Relaxed structures from a DFT study of the As vacancy at the Ga core of the 30° Shockley partial in GaAs (F-43m)

They can include metastable forms and reference structures, such as a clean host or a free molecule. Learned potentials proposed many of the starting structures, and made any amorphous part.

The defect in the dipole's cell (As287Ga288, charge -2, net moment 1 μB), relaxed in r2SCAN:
575
Lattice="21.4436 -19.6645 0.9696 20.3312 19.6645 -0.8532 0 0 16.0337" pbc="T T T"
As 12.495 9.412 -0.339
Ga 28.722 10.212 -0.293
As 17.196 6.132 -0.179
As 24.157 6.106 -0.165
Ga 19.519 6.937 -0.153
Ga 26.467 6.912 -0.224
As 19.488 9.391 -0.156
As 26.428 9.37 -0.216
Ga 14.828 10.224 -0.213
Ga 21.805 10.201 -0.157
As 14.854 12.679 -0.178
Ga 17.265 3.681 -0.122
As 21.803 12.657 -0.114
Ga 17.182 13.486 -0.109
Ga 24.112 13.471 -0.148
As 24.135 15.927 -0.07
Ga 15.215 0.415 0.048
As 17.264 15.941 -0.012
Ga 19.584 16.771 0.001
As 12.969 -0.456 0.139
As 31.712 -3.588 0.307
Ga 12.984 -2.919 0.284
Ga 10.726 -6.311 0.468
As 10.754 -3.9 0.475
As 8.389 -7.016 0.594
Ga 31.674 -6.006 0.572
Ga 6.096 -2.903 0.722
As 6.14 -0.428 0.861
Ga 33.97 -2.901 0.966
Ga 3.902 0.442 0.971
As 41.228 -0.428 1.11
Ga 38.933 0.403 1.171
As 4.219 2.884 1.206
As 34.19 -0.416 1.306
Ga 6.58 3.693 1.268
As 6.637 6.148 1.369
Ga 34.487 3.74 1.508
As 34.523 6.184 1.535
As 32.195 2.972 1.65
Ga 8.982 6.945 1.559
As 11.428 2.812 1.684
As 13.689 6.133 1.733
Ga 29.909 6.973 1.653
As 29.889 9.418 1.685
Ga 11.338 10.25 1.652
As 9.583 -0.623 1.764
Ga 27.72 3.593 1.77
Ga 13.745 3.679 1.801
As 27.637 6.075 1.752
Ga 16.019 6.947 1.813
Ga 22.997 6.924 1.839
As 16.001 9.401 1.803
As 22.961 9.38 1.841
Ga 25.271 10.19 1.796
As 25.261 12.644 1.836
As 30.08 -0.471 1.888
Ga 25.561 0.363 1.943
As 25.401 2.822 1.87
As 18.435 2.854 1.905
Ga 20.753 3.662 1.904
As 20.681 6.117 1.858
Ga 18.326 10.211 1.851
As 18.339 12.666 1.896
Ga 20.657 13.482 1.906
As 23.241 -0.434 2.014
As 20.713 15.938 1.997
Ga 23.025 16.769 1.969
As 16.277 -0.415 2.108
Ga 11.766 0.399 2.073
Ga 18.58 0.404 2.056
As 18.73 -16.794 2.214
Ga 21.038 -15.961 2.18
Ga 21.101 -6.141 2.248
As 21.058 -3.688 2.172
As 28.096 -3.681 2.223
Ga 16.405 -2.869 2.21
Ga 23.388 -2.887 2.151
Ga 30.469 -2.892 2.247
As 21.106 -13.505 2.251
Ga 16.494 -12.675 2.312
Ga 23.425 -12.682 2.26
As 16.499 -10.223 2.333
As 23.452 -10.228 2.285
Ga 18.808 -9.408 2.288
Ga 25.779 -9.405 2.325
As 18.786 -6.955 2.27
As 25.779 -6.954 2.292
Ga 14.151 -6.163 2.349
Ga 28.118 -6.128 2.349
As 14.112 -3.707 2.303
Ga 32.186 0.62 2.343
Ga 9.553 -3.012 2.407
As 30.452 -10.25 2.484
Ga 11.872 -9.452 2.462
As 11.857 -7.006 2.493
As 32.811 -6.959 2.591
Ga 7.23 -6.207 2.614
As 7.247 -3.76 2.672
Ga 7.494 0.416 2.748
Ga 35.143 -6.16 2.802
As 35.23 -3.709 2.922
Ga 37.562 -2.902 2.981
As 2.836 -0.429 2.981
Ga 0.55 0.416 3.044
As 37.798 -0.443 3.164
Ga 35.505 0.348 3.254
As 7.796 2.829 3.261
As 35.617 2.845 3.461
Ga 10.17 3.594 3.61
As 10.164 6.077 3.599
Ga 33.375 6.98 3.557
Ga 31.088 3.822 3.661
As 31.05 6.244 3.663
Ga 12.496 6.933 3.718
As 12.498 9.4 3.685
Ga 28.735 10.212 3.708
As 28.85 2.826 3.797
As 14.927 2.858 3.85
As 17.19 6.125 3.834
As 24.166 6.106 3.833
Ga 26.477 6.914 3.761
As 26.436 9.374 3.78
Ga 14.83 10.216 3.804
As 14.852 12.673 3.85
Ga 28.932 0.335 3.898
As 21.927 2.842 3.912
Ga 24.237 3.648 3.871
Ga 17.257 3.671 3.892
Ga 19.515 6.934 3.858
As 19.489 9.39 3.856
Ga 21.807 10.202 3.853
As 21.814 12.66 3.897
Ga 17.179 13.482 3.91
Ga 24.127 13.479 3.861
As 24.179 15.94 3.942
As 19.773 -0.422 4.046
As 26.636 -0.442 4.01
Ga 22.076 0.389 4.008
As 17.242 15.937 4.019
Ga 19.563 16.767 4.021
Ga 15.058 0.413 4.084
As 22.184 -16.786 4.178
Ga 17.573 -15.972 4.235
Ga 24.511 -15.952 4.187
As 17.576 -3.692 4.206
As 24.548 -3.697 4.191
Ga 19.883 -2.875 4.162
Ga 26.885 -2.888 4.19
As 12.732 -0.435 4.196
As 17.637 -13.51 4.299
As 24.584 -13.498 4.268
Ga 19.946 -12.687 4.264
Ga 26.917 -12.677 4.332
As 19.964 -10.23 4.289
As 26.953 -10.219 4.348
Ga 15.344 -9.417 4.349
Ga 22.282 -9.411 4.284
As 15.323 -6.967 4.337
As 22.268 -6.958 4.261
Ga 17.627 -6.145 4.274
Ga 24.596 -6.148 4.277
Ga 12.937 -2.885 4.296
As 13.045 -10.246 4.435
As 29.305 -6.929 4.404
As 31.669 -3.595 4.428
Ga 29.291 -9.394 4.461
Ga 10.667 -6.147 4.484
Ga 31.644 -6.068 4.54
As 10.634 -3.665 4.499
As 8.381 -7.001 4.6
Ga 6.166 -2.905 4.727
As 6.418 -0.44 4.821
Ga 32.248 0.629 4.831
Ga 34.038 -2.869 4.906
Ga 4.09 0.415 4.944
As 41.158 -0.43 5.139
Ga 38.867 0.406 5.214
As 4.248 2.872 5.206
As 34.374 -0.442 5.285
Ga 6.595 3.682 5.262
As 6.647 6.142 5.366
Ga 34.508 3.739 5.481
As 34.531 6.184 5.54
As 32.227 2.96 5.616
Ga 8.987 6.942 5.562
As 11.386 2.79 5.717
Ga 29.904 6.993 5.692
As 29.888 9.433 5.705
Ga 11.327 10.271 5.656
Ga 13.725 3.658 5.824
Ga 27.675 3.671 5.776
As 13.676 6.122 5.757
As 27.618 6.128 5.77
Ga 16.012 6.939 5.827
Ga 23.004 6.919 5.843
As 15.995 9.395 5.821
As 22.964 9.374 5.847
Ga 25.275 10.178 5.801
As 25.259 12.633 5.848
As 30.228 -0.369 5.895
As 25.379 2.841 5.886
As 18.445 2.853 5.909
Ga 20.761 3.66 5.91
As 20.688 6.114 5.863
Ga 18.323 10.206 5.862
As 18.336 12.662 5.911
Ga 20.656 13.48 5.913
As 23.193 -0.431 6.044
Ga 18.602 0.402 6.027
Ga 25.49 0.384 6.003
As 20.71 15.937 6.004
Ga 23.026 16.774 5.967
As 16.305 -0.422 6.054
As 18.716 -16.792 6.226
Ga 21.028 -15.96 6.192
As 21.033 -3.692 6.183
Ga 16.411 -2.875 6.2
Ga 23.348 -2.884 6.167
As 21.1 -13.504 6.262
Ga 16.499 -12.674 6.317
Ga 23.419 -12.676 6.271
As 16.5 -10.222 6.345
As 23.449 -10.222 6.294
Ga 18.808 -9.409 6.298
Ga 25.778 -9.402 6.339
As 18.783 -6.956 6.281
As 25.776 -6.947 6.305
Ga 14.157 -6.164 6.342
Ga 21.098 -6.144 6.258
As 14.117 -3.71 6.28
As 28.074 -3.659 6.259
Ga 30.413 -2.797 6.348
Ga 11.626 0.388 6.271
Ga 11.873 -9.449 6.437
As 11.861 -7.006 6.434
Ga 28.112 -6.117 6.377
As 30.45 -10.251 6.498
As 32.781 -6.924 6.603
Ga 7.226 -6.221 6.632
Ga 9.521 -3.01 6.625
As 7.225 -3.779 6.718
Ga 35.123 -6.147 6.816
As 35.157 -3.692 6.946
As 2.873 -0.421 6.921
Ga 37.507 -2.888 6.996
Ga 0.58 0.414 7.002
Ga 7.351 0.437 6.95
As 37.706 -0.425 7.211
As 9.516 -0.615 7.255
Ga 35.404 0.428 7.341
As 7.759 2.857 7.29
As 35.597 2.892 7.479
Ga 10.15 3.614 7.634
As 10.155 6.093 7.612
Ga 33.369 6.987 7.561
Ga 31.087 3.719 7.651
As 31.068 6.175 7.661
Ga 12.484 6.963 7.73
As 12.478 9.442 7.703
Ga 28.724 10.214 7.723
Ga 28.988 0.455 7.842
As 28.806 2.895 7.79
As 17.201 6.129 7.841
Ga 26.463 6.921 7.791
As 26.428 9.375 7.798
Ga 14.819 10.233 7.813
As 21.919 2.841 7.929
As 14.953 2.853 7.855
Ga 17.27 3.679 7.896
Ga 24.229 3.652 7.894
As 24.156 6.108 7.85
Ga 19.524 6.934 7.865
As 19.493 9.387 7.864
Ga 21.81 10.197 7.86
As 14.829 12.691 7.865
As 21.807 12.653 7.905
Ga 17.164 13.491 7.916
Ga 24.116 13.466 7.869
As 24.14 15.923 7.95
As 26.691 -0.414 7.989
Ga 22.035 0.387 8.04
As 17.212 15.945 8.025
Ga 19.552 16.771 8.026
As 19.727 -0.421 8.068
Ga 15.219 0.413 8.066
As 22.191 -16.788 8.178
Ga 24.518 -15.955 8.186
As 17.557 -3.688 8.219
As 24.512 -3.689 8.19
Ga 19.866 -2.873 8.179
Ga 26.831 -2.867 8.207
As 12.971 -0.456 8.156
Ga 17.572 -15.968 8.25
As 17.635 -13.508 8.31
As 24.586 -13.5 8.269
Ga 19.944 -12.687 8.275
Ga 26.921 -12.687 8.334
As 19.964 -10.231 8.298
Ga 22.28 -9.411 8.295
As 15.308 -6.962 8.348
As 22.265 -6.958 8.27
Ga 17.616 -6.142 8.284
Ga 24.588 -6.141 8.291
Ga 12.987 -2.918 8.301
As 13.025 -10.225 8.442
As 26.949 -10.226 8.357
Ga 15.334 -9.415 8.357
As 29.289 -6.925 8.421
Ga 29.282 -9.391 8.472
Ga 10.728 -6.309 8.485
As 10.757 -3.898 8.492
As 31.589 -3.556 8.5
As 8.391 -7.014 8.61
Ga 31.615 -6.031 8.567
Ga 6.1 -2.904 8.74
As 6.141 -0.428 8.88
Ga 33.96 -2.824 8.952
Ga 3.902 0.442 8.989
As 41.22 -0.429 9.126
Ga 38.924 0.399 9.191
As 4.22 2.885 9.224
As 34.176 -0.374 9.306
Ga 6.581 3.695 9.286
As 6.637 6.151 9.387
Ga 34.483 3.739 9.516
As 34.524 6.184 9.547
Ga 8.983 6.95 9.579
As 11.429 2.813 9.702
As 32.188 2.984 9.664
As 13.691 6.138 9.749
Ga 29.91 6.985 9.675
As 29.89 9.427 9.704
Ga 11.304 10.33 9.684
As 9.585 -0.622 9.782
Ga 13.746 3.681 9.817
Ga 27.685 3.662 9.834
As 27.624 6.123 9.787
Ga 16.021 6.951 9.83
As 16 9.405 9.821
Ga 25.275 10.188 9.817
As 30.025 -0.38 9.863
As 25.386 2.839 9.901
As 18.439 2.852 9.923
Ga 20.757 3.66 9.927
As 20.686 6.114 9.876
Ga 23.001 6.923 9.86
As 22.965 9.378 9.859
Ga 18.326 10.213 9.866
As 25.265 12.642 9.854
As 18.335 12.668 9.912
Ga 20.654 13.481 9.92
As 23.223 -0.428 10.042
Ga 25.536 0.38 10.006
As 20.706 15.938 10.008
Ga 23.02 16.769 9.981
As 16.281 -0.417 10.126
Ga 11.768 0.399 10.091
Ga 18.583 0.402 10.077
As 18.725 -16.797 10.23
Ga 21.034 -15.964 10.197
As 21.035 -3.69 10.192
As 27.97 -3.665 10.247
Ga 16.41 -2.871 10.227
Ga 23.352 -2.881 10.19
As 21.102 -13.508 10.268
Ga 16.493 -12.675 10.327
Ga 23.421 -12.685 10.278
As 16.498 -10.223 10.349
As 23.444 -10.231 10.303
Ga 18.806 -9.409 10.305
Ga 25.768 -9.407 10.348
As 18.783 -6.957 10.285
As 25.756 -6.956 10.315
Ga 21.097 -6.142 10.266
As 14.115 -3.706 10.321
Ga 14.153 -6.161 10.366
Ga 28.081 -6.111 10.391
Ga 9.556 -3.011 10.425
Ga 30.262 -2.776 10.435
Ga 32.164 0.635 10.369
As 30.444 -10.24 10.51
Ga 11.874 -9.448 10.48
As 11.859 -7.003 10.51
Ga 7.233 -6.207 10.631
As 32.725 -6.837 10.665
As 7.252 -3.761 10.689
Ga 35.088 -6.109 10.825
Ga 7.496 0.417 10.765
As 35.074 -3.661 10.999
Ga 37.461 -2.898 11.012
As 2.831 -0.429 10.997
Ga 0.543 0.414 11.062
As 37.786 -0.445 11.181
Ga 35.502 0.357 11.278
As 7.797 2.831 11.278
As 35.613 2.852 11.472
Ga 10.171 3.598 11.626
As 10.164 6.082 11.615
Ga 33.377 6.979 11.573
Ga 31.082 3.829 11.68
As 31.05 6.249 11.682
Ga 12.492 6.951 11.724
As 12.49 9.425 11.686
Ga 28.737 10.213 11.731
As 28.844 2.841 11.817
As 17.193 6.124 11.848
Ga 26.474 6.926 11.805
As 26.435 9.383 11.81
Ga 14.823 10.238 11.812
Ga 28.955 0.35 11.933
As 21.926 2.842 11.938
As 14.929 2.855 11.863
Ga 17.259 3.67 11.908
Ga 24.235 3.653 11.906
As 24.165 6.111 11.86
Ga 19.517 6.934 11.874
As 19.491 9.389 11.869
Ga 21.809 10.202 11.869
As 14.835 12.695 11.851
As 21.816 12.66 11.909
Ga 17.165 13.491 11.92
Ga 24.129 13.479 11.876
As 26.652 -0.455 12.03
Ga 22.075 0.388 12.044
As 17.221 15.945 12.018
As 24.18 15.94 11.952
Ga 19.547 16.77 12.023
As 19.772 -0.423 12.071
Ga 15.06 0.41 12.1
As 22.181 -16.787 12.194
Ga 24.508 -15.953 12.204
As 17.575 -3.693 12.229
As 24.517 -3.695 12.214
Ga 19.881 -2.876 12.193
As 12.733 -0.435 12.213
Ga 17.569 -15.97 12.25
As 17.635 -13.509 12.315
As 24.581 -13.499 12.286
Ga 19.943 -12.688 12.281
Ga 26.912 -12.677 12.35
As 19.96 -10.231 12.307
Ga 22.276 -9.413 12.304
As 22.258 -6.961 12.28
Ga 17.628 -6.146 12.292
Ga 24.581 -6.143 12.309
Ga 12.94 -2.885 12.314
Ga 26.859 -2.921 12.303
As 26.944 -10.22 12.367
Ga 15.345 -9.417 12.366
As 15.324 -6.967 12.355
As 29.264 -6.916 12.434
As 13.047 -10.247 12.451
Ga 29.278 -9.381 12.482
Ga 10.669 -6.147 12.503
As 10.636 -3.665 12.517
As 8.383 -7 12.62
Ga 31.539 -5.873 12.659
Ga 31.35 -3.106 12.68
Ga 6.167 -2.904 12.74
As 6.416 -0.439 12.836
Ga 32.235 0.623 12.856
Ga 4.088 0.416 12.959
Ga 33.858 -2.815 13.085
As 41.149 -0.428 13.156
Ga 38.855 0.407 13.236
As 4.248 2.873 13.221
As 34.386 -0.39 13.322
Ga 6.596 3.684 13.279
As 6.648 6.145 13.382
Ga 34.505 3.733 13.499
As 32.225 2.954 13.626
As 34.531 6.18 13.557
Ga 8.987 6.951 13.578
As 30.32 -0.653 13.722
As 11.386 2.79 13.732
Ga 29.905 6.987 13.715
As 29.889 9.429 13.725
Ga 11.33 10.288 13.662
Ga 27.696 3.64 13.818
Ga 13.725 3.657 13.832
As 13.677 6.12 13.758
As 27.625 6.107 13.801
Ga 16.01 6.941 13.836
As 15.995 9.398 13.822
Ga 25.272 10.184 13.826
As 25.389 2.833 13.91
As 18.443 2.853 13.928
Ga 20.759 3.661 13.932
As 20.685 6.115 13.882
Ga 23 6.922 13.866
As 22.962 9.377 13.867
Ga 18.323 10.208 13.871
As 25.256 12.637 13.868
As 18.339 12.663 13.913
Ga 20.657 13.482 13.922
Ga 18.6 0.402 14.049
Ga 25.522 0.371 14.019
As 20.713 15.94 14.002
Ga 23.027 16.776 13.974
As 16.304 -0.423 14.073
As 23.213 -0.435 14.07
As 18.71 -16.791 14.242
Ga 21.024 -15.96 14.208
As 21.039 -3.691 14.213
As 28.29 -3.61 14.194
Ga 16.41 -2.876 14.222
Ga 23.36 -2.89 14.206
As 21.098 -13.505 14.279
Ga 16.497 -12.675 14.335
Ga 23.416 -12.677 14.288
As 23.447 -10.224 14.311
Ga 18.807 -9.409 14.317
As 18.782 -6.956 14.301
As 25.772 -6.948 14.324
Ga 21.097 -6.143 14.28
As 14.117 -3.712 14.299
Ga 11.625 0.388 14.287
As 16.499 -10.223 14.363
Ga 25.774 -9.397 14.358
Ga 14.157 -6.166 14.36
Ga 28.081 -6.033 14.386
As 30.452 -10.241 14.51
Ga 11.874 -9.453 14.455
As 11.862 -7.009 14.452
As 32.782 -6.91 14.615
Ga 7.225 -6.22 14.65
Ga 9.52 -3.01 14.642
As 7.223 -3.778 14.734
Ga 35.117 -6.122 14.826
As 2.872 -0.42 14.935
As 35.199 -3.672 14.976
Ga 37.526 -2.882 15.015
Ga 0.579 0.416 15.016
Ga 7.35 0.437 14.966
As 37.702 -0.418 15.238
As 9.515 -0.615 15.271
As 7.758 2.856 15.306
Ga 35.398 0.447 15.378
As 35.6 2.905 15.506
Ga 10.148 3.614 15.648
As 10.155 6.091 15.625
Ga 33.366 6.976 15.579
Ga 31.084 3.691 15.661
As 31.067 6.154 15.68
Ga 12.491 6.945 15.735
Ga 29.117 0.225 15.755
As 28.856 2.739 15.776
As 21.921 2.84 15.947
As 14.949 2.854 15.869
Ga 24.233 3.648 15.907
As 26.747 -0.461 15.987
Ga 26.96 -2.923 16.122
As 19.731 -0.421 16.087
Ga 22.042 0.385 16.053
As 22.191 -16.786 16.192
Ga 24.518 -15.953 16.201
As 17.559 -3.688 16.24
As 24.586 -3.692 16.206
Ga 19.868 -2.874 16.201
Ga 17.575 -15.963 16.27
As 17.637 -13.504 16.328
As 24.589 -13.498 16.284
Ga 19.945 -12.684 16.292
Ga 26.923 -12.682 16.35
As 19.966 -10.229 16.316
Ga 22.283 -9.409 16.313
As 22.269 -6.957 16.29
Ga 17.615 -6.143 16.303
Ga 24.593 -6.14 16.304
As 26.96 -10.221 16.37
Ga 15.331 -9.419 16.375
As 15.307 -6.965 16.367
As 29.323 -6.905 16.41
As 13.024 -10.233 16.46
Ga 29.291 -9.366 16.482
